Relaxed surfaces of RaSiN2 (Cmce)

Miller indices refer to the conventional cell with roughly a = 5.7 Å, b = 11.8 Å, c = 7.7 Å. A slab's termination, or an adsorbate's site, needn't be the most stable one. Unless it was free, the lattice is the bulk crystal's, which may come from another functional.

A (001) slab (16 N, 8 Ra and 8 Si atoms), relaxed in r2SCAN+rVV10:
32
Lattice="5.6622 0 0 2.8311 5.8437 0 0 0 30.4145" pbc="T T F"
Ra 5.662 4.002 8.075
N 2.831 4.887 8.216
Si 5.662 0.543 8.882
N 1.381 1.333 9.486
N 4.281 1.333 9.486
Si 2.831 0.74 10.232
N 5.662 4.849 10.683
Ra 2.831 3.945 10.849
N 2.831 1.282 11.935
Ra 5.662 2.03 11.939
Si 5.662 5.419 12.374
N 4.259 4.897 13.24
N 7.065 4.897 13.24
Si 2.831 5.343 14.1
N 5.662 1.188 14.68
Ra 2.831 1.869 14.767
Ra 5.662 3.974 15.648
N 2.831 4.655 15.735
Si 5.662 0.501 16.315
N 1.428 0.946 17.175
N 4.234 0.946 17.175
Si 2.831 0.425 18.04
Ra 2.831 3.814 18.476
N 5.662 4.562 18.479
Ra 5.662 1.898 19.565
N 2.831 0.995 19.731
Si 5.662 5.104 20.183
N 4.212 4.51 20.929
N 7.112 4.51 20.929
Si 2.831 5.3 21.533
N 5.662 0.956 22.199
Ra 2.831 1.841 22.339

A (001) slab (24 N, 12 Ra and 12 Si atoms), relaxed in r2SCAN+rVV10 with the first 20 atoms held:
48
Lattice="5.6622 0 0 2.8311 5.8437 0 0 0 38.1534" pbc="T T F"
N 5.662 1.17 14.633
Ra 2.831 1.894 14.716
Ra 5.662 3.95 15.699
N 2.831 4.674 15.781
Si 5.662 0.534 16.29
N 1.416 1.026 17.142
N 4.247 1.026 17.142
Si 2.831 0.534 17.994
N 5.662 4.674 18.503
Ra 2.831 3.95 18.585
Ra 5.662 1.894 19.568
N 2.831 1.17 19.651
Si 5.662 5.31 20.16
N 4.247 4.818 21.011
N 7.078 4.818 21.011
Si 2.831 5.31 21.863
N 5.662 1.17 22.372
Ra 2.831 1.894 22.455
Ra 5.662 3.95 23.438
N 2.831 4.674 23.52
Ra 5.662 3.925 8.083
N 2.831 4.799 8.222
Si 5.662 0.457 8.883
N 1.382 1.246 9.486
N 4.28 1.246 9.486
Si 2.831 0.658 10.239
N 5.662 4.77 10.702
Ra 2.831 3.878 10.864
N 2.831 1.209 11.938
Ra 5.662 1.966 11.926
Si 5.662 5.349 12.396
N 4.256 4.83 13.262
N 7.068 4.83 13.262
Si 2.831 5.309 14.114
Si 5.662 0.534 24.04
N 1.425 1.013 24.891
N 4.237 1.013 24.891
Si 2.831 0.495 25.758
Ra 2.831 3.878 26.227
N 5.662 4.634 26.216
Ra 5.662 1.966 27.289
N 2.831 1.074 27.451
Si 5.662 5.186 27.915
N 4.213 4.598 28.667
N 7.111 4.598 28.667
Si 2.831 5.386 29.27
N 5.662 1.044 29.931
Ra 2.831 1.918 30.071
